Relaxed structures from a DFT study of Cu on Mo's site in free-standing monolayer 2H-MoS2

They can include metastable forms and reference structures, such as a clean host or a free molecule. Learned potentials proposed many of the starting structures, and made any amorphous part.

A slab (CuMo35S72, charge +1), relaxed in HSE06:
108
Lattice="18.902 0 0 -9.451 16.3696 0 0 0 19" pbc="T T F"
S 7.685 15.343 7.799
S -7.768 15.416 7.825
S 6.309 1.835 7.943
S 9.46 1.826 7.94
S 12.621 1.831 7.946
S 7.884 4.547 7.94
S 11.037 4.542 7.94
S -3.144 7.268 7.943
S 3.146 7.27 7.943
S 6.301 7.263 7.931
S 9.456 7.262 7.923
S 12.61 7.26 7.929
S -4.715 9.989 7.916
S -1.574 9.996 7.929
S 1.563 9.992 7.93
S 4.703 9.975 7.916
S 7.87 9.98 7.898
S 11.032 9.985 7.897
S -6.252 12.699 7.874
S -3.134 12.727 7.913
S -0.008 12.728 7.925
S 3.112 12.712 7.912
S 6.22 12.66 7.871
S 9.446 12.724 7.857
S 4.658 15.443 7.906
S -4.686 15.469 7.904
S -1.566 15.467 7.928
S 1.559 15.463 7.929
S 15.81 1.816 7.991
S 3.143 1.861 7.972
S -1.555 4.54 7.997
S 14.192 4.534 7.952
S 1.576 4.556 7.989
S 4.731 4.554 7.953
S 0.001 7.272 7.953
S 0.018 1.784 8.091
Cu 9.374 16.005 9.235
Mo 6.287 10.886 9.45
Mo 9.45 10.912 9.425
Mo 12.6 10.908 9.447
Mo -7.821 13.636 9.386
Mo -4.716 13.638 9.449
Mo 4.691 13.614 9.45
Mo 7.789 13.594 9.379
Mo 3.208 0.014 9.455
Mo 6.316 0.004 9.478
Mo 9.451 0.003 9.484
Mo 4.742 2.74 9.507
Mo 7.888 2.732 9.491
Mo 11.036 2.727 9.491
Mo 14.197 2.724 9.51
Mo -3.156 5.464 9.507
Mo 0.005 5.484 9.532
Mo 3.166 5.476 9.51
Mo 6.313 5.459 9.492
Mo 9.46 5.456 9.484
Mo 12.609 5.452 9.491
Mo -1.576 8.192 9.492
Mo 1.575 8.19 9.494
Mo 4.727 8.18 9.481
Mo 7.881 8.182 9.466
Mo 11.03 8.182 9.465
Mo 14.175 8.184 9.478
Mo -3.151 10.913 9.469
Mo -0.006 10.914 9.479
Mo 3.139 10.903 9.471
Mo -1.575 13.643 9.473
Mo 1.562 13.637 9.474
Mo 6.234 16.317 9.454
Mo 3.134 16.367 9.479
Mo -1.516 2.771 9.604
Mo 1.6 2.779 9.581
S 9.443 12.77 10.926
S 7.825 15.413 10.914
S -7.922 15.498 10.877
S 6.322 1.816 11.041
S 9.46 1.819 11.039
S 12.606 1.812 11.042
S 11.031 4.548 11.038
S 7.891 4.551 11.039
S -3.16 7.295 11.041
S 3.161 7.297 11.046
S 6.314 7.284 11.029
S 9.458 7.283 11.021
S 12.597 7.282 11.027
S -4.736 10.012 11.013
S -1.584 10.016 11.03
S 1.571 10.013 11.032
S 4.724 10 11.018
S 7.889 10.012 10.996
S 11.014 10.017 10.995
S -6.307 12.737 10.982
S -3.156 12.733 11.013
S -0.008 12.733 11.026
S 3.135 12.719 11.018
S 6.279 12.703 10.986
S -4.711 15.447 11.014
S 4.686 15.421 11.014
S -1.573 15.457 11.03
S 1.565 15.453 11.03
S 3.182 1.807 11.063
S 15.765 1.765 11.058
S 14.176 4.545 11.054
S -1.59 4.621 11.089
S 1.605 4.616 11.091
S 4.748 4.56 11.054
S 0 7.312 11.059
S 0.012 2.023 11.201

A slab (CuMo35S72, net moment 5 μB), relaxed in HSE06:
108
Lattice="18.902 0 0 -9.451 16.3696 0 0 0 19" pbc="T T F"
S -1.577 4.577 7.942
S 1.576 4.577 7.942
S -1.573 10.005 7.95
S -6.276 12.716 7.942
S 0 12.729 7.95
S 6.275 12.716 7.942
S -4.699 15.446 7.942
S 4.698 15.446 7.942
S 3.15 1.818 7.962
S 6.305 1.819 7.952
S 9.451 1.82 7.951
S 12.597 1.819 7.952
S 15.752 1.819 7.962
S -0.001 1.853 7.975
S 7.877 4.548 7.952
S 11.025 4.548 7.952
S 4.728 4.551 7.952
S 14.174 4.551 7.952
S -3.152 7.282 7.951
S 0 7.288 7.951
S 3.152 7.282 7.951
S 6.301 7.275 7.952
S 9.451 7.274 7.952
S 12.6 7.275 7.952
S -4.72 9.999 7.951
S 1.573 10.005 7.95
S 4.72 9.999 7.951
S 7.874 10 7.952
S 11.028 10 7.952
S -3.139 12.725 7.951
S 3.139 12.725 7.951
S 9.451 12.733 7.961
S -7.846 15.442 7.974
S 7.847 15.444 7.975
S -1.569 15.458 7.951
S 1.568 15.458 7.951
Cu 0.004 0 9.501
Mo 9.451 0 9.5
Mo 4.732 2.732 9.5
Mo 7.878 2.729 9.5
Mo 11.024 2.729 9.5
Mo 14.17 2.732 9.5
Mo -1.593 2.786 9.501
Mo 1.593 2.785 9.501
Mo -3.153 5.469 9.5
Mo 0 5.474 9.5
Mo 3.153 5.468 9.5
Mo 6.302 5.458 9.5
Mo 9.451 5.457 9.5
Mo 12.6 5.458 9.5
Mo -4.726 8.185 9.5
Mo -1.576 8.191 9.5
Mo 1.576 8.191 9.5
Mo 4.725 8.185 9.5
Mo 7.875 8.183 9.5
Mo 11.027 8.183 9.5
Mo -6.292 10.905 9.5
Mo -3.146 10.909 9.5
Mo 0 10.913 9.5
Mo 3.145 10.909 9.5
Mo 6.292 10.905 9.5
Mo 9.451 10.906 9.5
Mo -7.835 13.597 9.5
Mo -4.71 13.632 9.5
Mo -1.569 13.639 9.5
Mo 1.569 13.639 9.5
Mo 4.71 13.633 9.5
Mo 7.835 13.597 9.5
Mo -6.242 16.356 9.501
Mo -3.139 16.366 9.5
Mo 3.139 16.366 9.5
Mo 6.241 16.356 9.5
S 3.15 1.819 11.039
S 6.305 1.819 11.048
S 9.451 1.82 11.048
S 12.597 1.819 11.048
S 15.752 1.818 11.038
S -0.001 1.853 11.027
S 7.877 4.548 11.047
S 11.025 4.548 11.047
S 4.728 4.551 11.048
S 14.174 4.551 11.048
S -3.152 7.282 11.049
S 0 7.288 11.049
S 3.152 7.282 11.049
S 6.301 7.275 11.048
S 9.451 7.274 11.047
S 12.6 7.275 11.048
S -4.72 9.999 11.049
S -1.573 10.005 11.05
S 1.573 10.005 11.05
S 4.72 9.999 11.049
S 7.874 10 11.048
S 11.028 10 11.048
S -3.139 12.725 11.049
S 0 12.73 11.05
S 3.139 12.725 11.049
S 9.45 12.732 11.039
S -7.846 15.442 11.027
S 7.847 15.444 11.026
S -1.568 15.458 11.049
S 1.568 15.458 11.049
S -1.577 4.578 11.058
S 1.577 4.577 11.058
S -6.275 12.716 11.058
S 6.275 12.716 11.058
S -4.699 15.446 11.058
S 4.698 15.446 11.058

A slab (CuMo35S72, net moment 3 μB), relaxed in HSE06:
108
Lattice="18.902 0 0 -9.451 16.3696 0 0 0 19" pbc="T T F"
S 7.692 15.339 7.831
S 3.109 12.708 7.947
S 6.24 12.665 7.92
S 4.644 15.425 7.921
S 3.157 1.827 8.036
S 6.305 1.824 7.996
S 9.455 1.82 7.974
S 12.611 1.817 7.952
S 15.815 1.812 7.955
S 0.035 1.877 8.046
S 4.737 4.55 7.995
S 7.884 4.545 7.978
S 11.036 4.544 7.965
S 14.192 4.538 7.961
S -1.554 4.583 7.982
S 1.598 4.583 7.997
S -3.148 7.282 7.971
S 0.003 7.291 7.979
S 3.153 7.282 7.978
S 6.305 7.269 7.973
S 9.459 7.27 7.966
S 12.609 7.271 7.964
S -4.726 10.008 7.972
S -1.583 10.008 7.973
S 1.56 9.999 7.969
S 4.706 9.982 7.958
S 7.876 9.99 7.954
S 11.033 10.001 7.964
S -6.291 12.743 7.985
S -3.156 12.737 7.983
S -0.019 12.729 7.97
S 9.471 12.737 7.957
S -4.724 15.469 8.002
S -1.583 15.463 7.981
S 1.549 15.454 7.961
S -7.907 15.492 8.066
Mo 7.812 13.591 9.443
Mo 6.27 16.28 9.423
Mo 6.313 0.003 9.543
Mo 9.45 -0.001 9.521
Mo 7.892 2.731 9.531
Mo 11.043 2.724 9.511
Mo 14.2 2.708 9.495
Mo -1.532 2.788 9.534
Mo 12.615 5.449 9.511
Mo -3.147 5.463 9.518
Mo 0.012 5.491 9.54
Mo 3.169 5.486 9.542
Mo 6.316 5.462 9.531
Mo 9.464 5.455 9.517
Mo -4.726 8.185 9.516
Mo -1.577 8.194 9.524
Mo 1.576 8.195 9.527
Mo 4.727 8.186 9.521
Mo 7.883 8.182 9.512
Mo 11.033 8.181 9.512
Mo -6.3 10.912 9.521
Mo -3.153 10.914 9.525
Mo -0.009 10.914 9.521
Mo 3.136 10.905 9.51
Mo 6.282 10.885 9.498
Mo 9.446 10.908 9.501
Mo -7.859 13.62 9.542
Mo -4.719 13.643 9.542
Mo -1.578 13.642 9.528
Mo 1.56 13.633 9.511
Mo 4.686 13.612 9.48
Mo 3.131 16.364 9.498
Mo 3.198 0.003 9.582
Mo 4.747 2.742 9.556
Mo 1.618 2.814 9.584
Cu 0.256 0.223 9.709
S 7.849 15.425 10.936
S 12.626 1.81 11.05
S 15.799 1.762 11.011
S 6.269 12.708 11.029
S 9.419 12.74 11.034
S 4.711 15.435 11.02
S 3.182 1.84 11.116
S 6.329 1.825 11.092
S 9.474 1.82 11.069
S 11.043 4.542 11.06
S 14.187 4.521 11.054
S -1.578 4.591 11.081
S 1.601 4.627 11.113
S 4.749 4.57 11.092
S 7.897 4.553 11.074
S -3.156 7.281 11.067
S -0.002 7.305 11.083
S 3.16 7.303 11.082
S 6.314 7.285 11.069
S 9.461 7.275 11.061
S 12.605 7.267 11.061
S -4.729 9.999 11.069
S -1.58 10.008 11.074
S 1.57 10.012 11.071
S 4.718 10.003 11.062
S 7.873 10.003 11.052
S 11.018 10.002 11.058
S -6.292 12.716 11.086
S -3.145 12.726 11.081
S -0.003 12.73 11.071
S 3.136 12.724 11.054
S -7.805 15.426 11.15
S -4.686 15.451 11.109
S -1.561 15.458 11.081
S 1.575 15.454 11.06
S 0.025 1.988 11.169

A slab (CuMo35S72, net moment 1 μB), relaxed in HSE06:
108
Lattice="18.902 0 0 -9.451 16.3696 0 0 0 19" pbc="T T F"
S -0.002 1.975 7.831
S 15.736 1.802 7.944
S -1.591 4.602 7.928
S 1.592 4.595 7.934
S 3.164 1.797 7.959
S 6.309 1.816 7.971
S 9.449 1.82 7.97
S 12.589 1.816 7.964
S 4.734 4.553 7.964
S 7.878 4.552 7.973
S 11.02 4.553 7.97
S 14.167 4.558 7.956
S -3.155 7.291 7.965
S 0.001 7.3 7.956
S 3.156 7.288 7.969
S 6.307 7.283 7.981
S 9.45 7.285 7.985
S 12.595 7.285 7.978
S -4.724 10.003 7.987
S -1.574 10.008 7.975
S 1.575 10.007 7.975
S 4.725 10.002 7.988
S 7.887 10.019 8.003
S 11.016 10.019 8.003
S -6.277 12.718 8.007
S -3.139 12.724 7.986
S 0 12.728 7.976
S 3.14 12.723 7.983
S 6.281 12.719 8.004
S -4.696 15.439 7.987
S 4.692 15.438 7.976
S -1.567 15.454 7.974
S 1.565 15.454 7.971
S 9.453 12.78 8.065
S -7.851 15.445 8.08
S 7.862 15.451 8.086
Mo -1.571 2.758 9.427
Mo 1.569 2.754 9.439
Mo 9.451 0 9.52
Mo 15.674 0 9.536
Mo 4.728 2.734 9.51
Mo 7.878 2.731 9.519
Mo 11.023 2.731 9.515
Mo 14.172 2.736 9.498
Mo -3.157 5.47 9.503
Mo 0 5.474 9.486
Mo 3.156 5.468 9.508
Mo 6.303 5.459 9.521
Mo 9.451 5.459 9.523
Mo 12.598 5.46 9.516
Mo -4.724 8.182 9.526
Mo -1.573 8.188 9.516
Mo 1.575 8.188 9.518
Mo 4.724 8.182 9.528
Mo 7.876 8.188 9.538
Mo 11.026 8.188 9.536
Mo -6.289 10.899 9.549
Mo -3.14 10.907 9.533
Mo 0.001 10.911 9.526
Mo 3.142 10.907 9.532
Mo 6.291 10.901 9.548
Mo -4.696 13.624 9.549
Mo -1.566 13.638 9.529
Mo 1.567 13.638 9.527
Mo 4.699 13.626 9.543
Mo -3.129 16.367 9.527
Mo 3.129 16.367 9.521
Mo 9.452 10.921 9.567
Mo -7.786 13.622 9.601
Mo 7.79 13.626 9.596
Mo -6.225 16.366 9.553
Cu 9.462 15.962 9.729
S -0.005 1.745 10.92
S 3.127 1.842 11.041
S 15.773 1.843 11.026
S -1.567 4.537 11.022
S 1.564 4.539 11.027
S 6.301 1.827 11.066
S 9.452 1.824 11.066
S 12.603 1.828 11.058
S 4.722 4.548 11.062
S 7.876 4.547 11.069
S 11.027 4.547 11.066
S 14.179 4.547 11.054
S -3.144 7.269 11.065
S 0 7.268 11.058
S 3.144 7.27 11.068
S 6.298 7.269 11.077
S 9.452 7.27 11.08
S 12.605 7.268 11.074
S -4.708 9.985 11.085
S -1.567 9.994 11.076
S 1.569 9.995 11.076
S 4.71 9.987 11.085
S 7.872 9.996 11.099
S 11.031 9.995 11.099
S -6.232 12.684 11.122
S -3.12 12.718 11.088
S 0.002 12.727 11.077
S 3.124 12.721 11.085
S 6.236 12.689 11.118
S 9.451 12.745 11.121
S -4.667 15.453 11.099
S -1.559 15.461 11.076
S 1.563 15.462 11.073
S 4.673 15.457 11.091
S -7.73 15.382 11.169
S 7.738 15.391 11.162

A slab (CuMo35S72, net moment 3 μB), relaxed in HSE06:
108
Lattice="18.902 0 0 -9.451 16.3696 0 0 0 19" pbc="T T F"
S -1.58 4.583 7.94
S 1.574 4.576 7.941
S -3.153 7.284 7.95
S 0 7.289 7.95
S 3.151 7.282 7.95
S -4.718 9.997 7.95
S -1.571 10.004 7.949
S 1.574 10.005 7.949
S -6.267 12.71 7.942
S -3.134 12.722 7.949
S 0.002 12.729 7.949
S 6.275 12.718 7.942
S -4.69 15.442 7.941
S 4.692 15.446 7.941
S -1.566 15.457 7.95
S -0.008 1.844 7.987
S 3.147 1.812 7.962
S 6.303 1.819 7.951
S 9.448 1.821 7.951
S 12.592 1.822 7.952
S 15.745 1.822 7.961
S 4.725 4.55 7.951
S 7.874 4.549 7.951
S 11.022 4.55 7.952
S 14.169 4.554 7.952
S 6.3 7.276 7.951
S 9.449 7.276 7.952
S 12.598 7.277 7.951
S 4.72 10 7.95
S 7.873 10.002 7.952
S 11.027 10.001 7.952
S 3.139 12.725 7.951
S 9.455 12.738 7.963
S -7.816 15.425 7.964
S 1.567 15.458 7.95
S 7.85 15.455 7.989
Mo 9.45 0.001 9.5
Mo 12.585 -0.001 9.5
Mo 4.729 2.731 9.499
Mo 7.875 2.729 9.499
Mo 11.02 2.73 9.5
Mo 14.163 2.736 9.5
Mo -1.603 2.797 9.5
Mo 1.587 2.785 9.499
Mo -3.157 5.471 9.5
Mo -0.002 5.476 9.499
Mo 3.151 5.468 9.499
Mo 6.299 5.458 9.499
Mo 9.448 5.458 9.499
Mo 12.596 5.461 9.5
Mo -4.726 8.185 9.499
Mo -1.576 8.191 9.499
Mo 1.576 8.191 9.499
Mo 4.724 8.185 9.499
Mo 7.873 8.185 9.499
Mo 11.025 8.185 9.5
Mo -6.289 10.902 9.5
Mo -3.143 10.907 9.499
Mo 0.001 10.912 9.499
Mo 3.146 10.909 9.5
Mo 6.291 10.906 9.5
Mo 9.45 10.909 9.5
Mo -7.824 13.593 9.499
Mo -4.702 13.628 9.499
Mo -1.566 13.638 9.5
Mo 1.57 13.639 9.5
Mo 4.708 13.634 9.5
Mo 7.832 13.603 9.5
Cu -9.381 16.332 9.5
Mo -6.233 16.348 9.499
Mo -3.135 16.365 9.499
Mo 6.227 16.36 9.501
S -0.008 1.845 11.012
S 3.147 1.813 11.036
S 6.303 1.82 11.047
S 9.448 1.821 11.048
S 12.591 1.822 11.048
S 15.745 1.823 11.039
S 4.725 4.55 11.046
S 7.874 4.549 11.047
S 11.021 4.55 11.047
S 14.169 4.554 11.048
S -3.153 7.284 11.049
S 0 7.289 11.048
S 3.151 7.282 11.048
S 6.3 7.276 11.047
S 9.449 7.276 11.047
S 12.598 7.277 11.048
S -4.718 9.997 11.049
S -1.571 10.003 11.05
S 1.574 10.004 11.05
S 4.72 9.999 11.049
S 7.873 10.002 11.047
S 11.027 10.001 11.047
S -3.134 12.722 11.05
S 0.002 12.728 11.05
S 3.139 12.725 11.049
S 9.455 12.738 11.037
S -7.816 15.426 11.034
S -1.566 15.457 11.049
S 1.566 15.458 11.05
S 7.851 15.455 11.012
S -1.58 4.584 11.059
S 1.575 4.577 11.057
S -6.267 12.71 11.057
S 6.275 12.718 11.058
S -4.69 15.442 11.057
S 4.691 15.446 11.06

A slab (CuMo35S72, charge -1, net moment 4 μB), relaxed in r2SCAN+rVV10:
108
Lattice="19.0338 0 0 -9.5169 16.4837 0 0 0 19" pbc="T T F"
S 7.764 15.471 7.807
S 3.136 12.8 7.945
S 6.29 12.772 7.916
S 4.689 15.545 7.916
S 6.337 1.832 8.004
S 9.511 1.832 7.975
S 12.688 1.833 7.954
S 15.897 1.842 7.957
S -1.569 4.605 7.982
S 1.59 4.582 8.011
S 4.755 4.571 8.004
S 7.928 4.577 7.982
S 11.104 4.58 7.967
S 14.285 4.583 7.964
S -3.167 7.333 7.971
S 0.003 7.331 7.985
S 3.169 7.321 7.984
S 6.343 7.32 7.975
S 9.519 7.326 7.967
S 12.693 7.328 7.965
S -4.75 10.074 7.971
S -1.587 10.073 7.974
S 1.574 10.065 7.97
S 4.741 10.055 7.959
S 7.932 10.071 7.954
S 11.112 10.079 7.964
S -6.314 12.822 7.983
S -3.167 12.821 7.985
S -0.013 12.814 7.97
S 9.544 12.846 7.956
S -4.753 15.569 8.011
S -1.592 15.567 7.984
S 1.562 15.562 7.959
S 0.002 1.805 8.098
S 3.16 1.824 8.053
S -7.952 15.582 8.097
Mo 7.872 13.719 9.43
Mo 6.3 16.441 9.43
Mo 7.937 2.749 9.542
Mo 11.108 2.747 9.519
Mo 14.281 2.742 9.507
Mo -3.171 5.508 9.53
Mo 6.349 5.499 9.542
Mo 9.522 5.497 9.526
Mo 12.694 5.495 9.519
Mo -4.756 8.243 9.525
Mo -1.586 8.249 9.534
Mo 1.586 8.249 9.538
Mo 4.756 8.243 9.53
Mo 7.933 8.246 9.519
Mo 11.106 8.246 9.519
Mo -6.332 10.983 9.53
Mo -3.166 10.985 9.534
Mo -0.003 10.987 9.529
Mo 3.16 10.983 9.517
Mo 6.327 10.975 9.504
Mo 9.515 10.997 9.507
Mo -1.58 13.732 9.538
Mo 1.575 13.729 9.517
Mo 4.726 13.718 9.481
Mo 0 16.481 9.53
Mo 3.151 16.476 9.504
Mo -1.59 2.811 9.558
Mo 1.603 2.804 9.608
Mo 4.767 2.752 9.575
Mo 0.003 5.517 9.556
Mo 3.177 5.511 9.557
Mo -7.877 13.701 9.558
Mo -4.737 13.727 9.556
Mo -6.287 16.47 9.608
Mo -3.156 16.48 9.557
Cu 0.324 0.187 9.771
S 7.962 15.586 10.916
S 15.868 1.781 11.039
S 6.328 12.825 11.033
S 9.477 12.851 11.039
S 4.754 15.551 11.033
S 3.191 1.842 11.146
S 6.367 1.834 11.113
S 9.533 1.832 11.085
S 12.699 1.824 11.064
S -1.6 4.623 11.114
S 1.596 4.638 11.136
S 4.772 4.597 11.113
S 7.944 4.586 11.091
S 11.111 4.578 11.075
S 14.277 4.567 11.072
S -3.178 7.334 11.086
S 3.178 7.347 11.1
S 6.353 7.339 11.085
S 9.521 7.333 11.075
S 12.688 7.325 11.076
S -0.002 7.351 11.101
S -4.754 10.064 11.086
S -1.584 10.075 11.091
S 1.586 10.081 11.087
S 4.754 10.079 11.075
S 7.929 10.086 11.064
S 11.094 10.08 11.072
S -6.313 12.786 11.114
S -3.152 12.806 11.101
S 0.007 12.816 11.087
S 3.166 12.817 11.065
S -4.702 15.547 11.136
S -1.565 15.562 11.099
S 1.589 15.561 11.075
S -0.005 1.955 11.193
S -7.826 15.502 11.192

A slab (CuMo35S72, charge -1, net moment 2 μB), relaxed in r2SCAN+rVV10:
108
Lattice="19.0338 0 0 -9.5169 16.4837 0 0 0 19" pbc="T T F"
S 0.002 1.958 7.812
S 7.796 15.491 7.8
S 6.334 1.824 7.947
S 9.499 1.832 7.922
S 12.664 1.834 7.891
S 15.842 1.841 7.858
S -1.595 4.643 7.869
S 1.601 4.613 7.902
S 4.759 4.564 7.94
S 7.922 4.578 7.933
S 11.089 4.587 7.915
S 14.262 4.598 7.892
S -3.178 7.348 7.907
S 0.003 7.349 7.907
S 3.178 7.331 7.922
S 6.345 7.325 7.932
S 9.513 7.334 7.93
S 12.681 7.34 7.921
S -4.754 10.08 7.931
S -1.587 10.08 7.92
S 1.583 10.072 7.916
S 4.753 10.062 7.92
S 7.942 10.08 7.933
S 11.106 10.087 7.941
S -3.168 12.818 7.943
S -0.01 12.815 7.92
S 3.147 12.802 7.903
S 6.311 12.784 7.892
S 4.688 15.542 7.865
S -1.593 15.561 7.933
S 1.558 15.56 7.905
S 3.169 1.783 7.98
S -6.326 12.826 7.976
S 9.556 12.852 7.963
S -4.759 15.555 7.983
S -7.972 15.594 8.115
Cu 18.648 0.196 9.24
Mo -1.6 2.811 9.395
Mo 14.265 2.752 9.429
Mo -3.178 5.512 9.449
Mo 4.73 13.725 9.447
Mo 7.88 13.701 9.44
Mo 3.149 16.479 9.447
Mo 6.274 16.461 9.39
Mo 4.757 2.741 9.51
Mo 7.927 2.747 9.49
Mo 11.096 2.749 9.464
Mo 1.602 2.803 9.462
Mo -0.004 5.517 9.453
Mo 3.173 5.507 9.481
Mo 6.341 5.496 9.49
Mo 9.513 5.498 9.481
Mo 12.684 5.499 9.464
Mo -4.757 8.243 9.477
Mo -1.586 8.248 9.469
Mo 1.586 8.247 9.474
Mo 4.756 8.242 9.482
Mo 7.928 8.246 9.487
Mo 11.101 8.247 9.486
Mo -6.328 10.974 9.504
Mo -3.161 10.982 9.49
Mo 0.002 10.986 9.477
Mo 3.165 10.983 9.472
Mo 6.332 10.982 9.475
Mo 9.521 10.999 9.498
Mo -4.725 13.717 9.529
Mo -1.576 13.728 9.491
Mo 1.577 13.731 9.467
Mo -3.15 16.476 9.508
Mo -0.002 16.481 9.477
Mo -7.87 13.725 9.576
Mo -6.302 16.446 9.593
S -0.005 1.798 10.893
S 15.873 1.821 10.946
S 7.928 15.578 10.907
S 9.524 1.832 11.032
S 12.696 1.832 11.001
S -1.593 4.584 10.997
S 1.57 4.606 11.027
S 4.752 4.587 11.048
S 7.932 4.582 11.042
S 11.107 4.577 11.024
S 14.277 4.57 11.001
S -3.17 7.321 11.023
S -0.004 7.331 11.023
S 3.168 7.333 11.037
S 6.342 7.33 11.042
S 9.515 7.327 11.04
S 12.691 7.32 11.03
S -4.741 10.054 11.048
S -1.575 10.064 11.037
S 1.586 10.072 11.033
S 4.75 10.074 11.034
S 7.924 10.08 11.041
S 0.012 12.813 11.037
S 3.164 12.819 11.02
S 6.314 12.823 11.016
S 9.486 12.848 11.047
S 1.589 15.566 11.022
S 4.743 15.566 10.992
S 3.147 1.847 11.069
S 6.352 1.833 11.059
S 11.101 10.072 11.052
S -6.29 12.77 11.093
S -3.136 12.798 11.064
S -4.683 15.542 11.098
S -1.56 15.56 11.05
S -7.761 15.472 11.2

A slab (CuMo35S72, charge -1), relaxed in r2SCAN+rVV10:
108
Lattice="19.0338 0 0 -9.5169 16.4837 0 0 0 19" pbc="T T F"
S 7.601 15.377 7.727
S 12.684 1.839 8.029
S 15.908 1.846 8.018
S 14.283 4.581 8.034
S -3.166 7.333 8.043
S 12.69 7.326 8.042
S 4.732 10.038 8.038
S -4.749 10.074 8.042
S -1.587 10.072 8.048
S 1.57 10.057 8.049
S 7.935 10.064 8.029
S 11.109 10.078 8.034
S 6.26 12.733 7.98
S -0.021 12.814 8.049
S 3.117 12.788 8.015
S 9.553 12.852 8.018
S 4.641 15.537 7.98
S 1.543 15.562 8.038
S 0.024 1.822 8.145
S 6.336 1.837 8.105
S 9.505 1.835 8.067
S -1.563 4.601 8.066
S 1.602 4.561 8.117
S 4.76 4.567 8.105
S 7.925 4.575 8.078
S 11.099 4.579 8.051
S 0.008 7.324 8.063
S 3.169 7.311 8.071
S 6.342 7.313 8.067
S 9.516 7.321 8.051
S -6.314 12.829 8.066
S -3.17 12.827 8.063
S -7.926 15.593 8.144
S -4.765 15.59 8.117
S -1.6 15.571 8.071
S 3.173 1.832 8.156
Cu 9.161 16.277 9.078
Mo 4.707 13.706 9.544
Mo 7.85 13.721 9.467
Mo 6.291 16.419 9.466
Mo 11.11 2.746 9.604
Mo 14.293 2.737 9.574
Mo -1.528 2.791 9.646
Mo 7.939 2.75 9.64
Mo -3.175 5.506 9.597
Mo 0.003 5.517 9.64
Mo 6.352 5.499 9.64
Mo 9.522 5.497 9.615
Mo 12.695 5.492 9.596
Mo -4.757 8.242 9.596
Mo -1.585 8.247 9.608
Mo 1.584 8.244 9.621
Mo 4.753 8.237 9.618
Mo 7.934 8.247 9.604
Mo 11.104 8.247 9.596
Mo -6.336 10.98 9.597
Mo -3.167 10.987 9.608
Mo -0.006 10.985 9.608
Mo 3.155 10.978 9.595
Mo 6.325 10.962 9.575
Mo 9.518 11.008 9.574
Mo -4.737 13.727 9.64
Mo -1.585 13.732 9.621
Mo 1.569 13.726 9.595
Mo -7.864 13.764 9.646
Mo -0.006 16.481 9.618
Mo 3.139 16.479 9.576
Mo 3.206 0.019 9.725
Mo 1.621 2.765 9.725
Mo 4.77 2.753 9.684
Mo 3.18 5.511 9.652
Mo -3.153 16.482 9.651
S 7.909 15.555 10.946
S 12.713 1.824 11.14
S 15.892 1.757 11.091
S 14.284 4.558 11.143
S 7.937 10.096 11.139
S 11.09 10.09 11.143
S 3.162 12.814 11.141
S 6.324 12.82 11.083
S 9.469 12.883 11.092
S 4.748 15.55 11.083
S 6.374 1.831 11.216
S 9.539 1.831 11.176
S -0.014 1.963 11.249
S -1.605 4.621 11.18
S 1.595 4.633 11.224
S 4.773 4.603 11.216
S 7.949 4.589 11.188
S 11.118 4.578 11.16
S -3.178 7.33 11.156
S -0.006 7.349 11.182
S 3.173 7.348 11.19
S 6.355 7.345 11.176
S 9.524 7.338 11.16
S 12.691 7.326 11.15
S -4.757 10.065 11.156
S -1.588 10.072 11.166
S 1.582 10.079 11.166
S 4.752 10.078 11.155
S -6.317 12.783 11.18
S -3.155 12.803 11.181
S 0.003 12.813 11.166
S -7.823 15.488 11.25
S -4.707 15.548 11.223
S -1.567 15.557 11.19
S 1.588 15.559 11.155
S 3.196 1.844 11.273
